Relaxed crystal structures

LaRu2P2 (I4/mmm), relaxed in PBE:
{"group": "I4/mmm", "cell": {"a": 4.045, "c": 10.892}, "sites": [["La", "2a", 0, 0, 0], ["Ru", "4d", 0, 0.5, 0.25], ["P", "4e", 0, 0, 0.3569]]}

YRu2P2 (I4/mmm), relaxed in PBE:
{"group": "I4/mmm", "cell": {"a": 4.047, "c": 9.613}, "sites": [["Y", "2a", 0, 0, 0], ["Ru", "4d", 0, 0.5, 0.25], ["P", "4e", 0, 0, 0.3746]]}

LaIr2P2 (I4/mmm), relaxed in PBE:
{"group": "I4/mmm", "cell": {"a": 3.954, "c": 11.662}, "sites": [["La", "2a", 0, 0, 0], ["Ir", "4d", 0, 0.5, 0.25], ["P", "4e", 0, 0, 0.3639]]}

YIr2P2 (I4/mmm), relaxed in PBE:
{"group": "I4/mmm", "cell": {"a": 3.994, "c": 9.929}, "sites": [["Y", "2a", 0, 0, 0], ["Ir", "4d", 0, 0.5, 0.25], ["P", "4e", 0, 0, 0.3878]]}

YOs2P2 (I4/mmm), relaxed in PBE:
{"group": "I4/mmm", "cell": {"a": 4.097, "c": 9.55}, "sites": [["Y", "2a", 0, 0, 0], ["Os", "4d", 0, 0.5, 0.25], ["P", "4e", 0, 0, 0.3737]]}

ZrNi2P2 (I4/mmm), relaxed in PBE:
{"group": "I4/mmm", "cell": {"a": 3.704, "c": 9.596}, "sites": [["Zr", "2a", 0, 0, 0], ["Ni", "4d", 0, 0.5, 0.25], ["P", "4e", 0, 0, 0.3819]]}

LaRe2P2 (I4/mmm), relaxed in PBE:
{"group": "I4/mmm", "cell": {"a": 4.177, "c": 10.359}, "sites": [["La", "2a", 0, 0, 0], ["Re", "4d", 0, 0.5, 0.25], ["P", "4e", 0, 0, 0.3585]]}

HfRu2P2 (I4/mmm), relaxed in PBE:
{"group": "I4/mmm", "cell": {"a": 3.981, "c": 9.285}, "sites": [["Hf", "2a", 0, 0, 0], ["Ru", "4d", 0, 0.5, 0.25], ["P", "4e", 0, 0, 0.3817]]}

ZrRu2P2 (I4/mmm), relaxed in PBE:
{"group": "I4/mmm", "cell": {"a": 3.969, "c": 9.409}, "sites": [["Zr", "2a", 0, 0, 0], ["Ru", "4d", 0, 0.5, 0.25], ["P", "4e", 0, 0, 0.381]]}
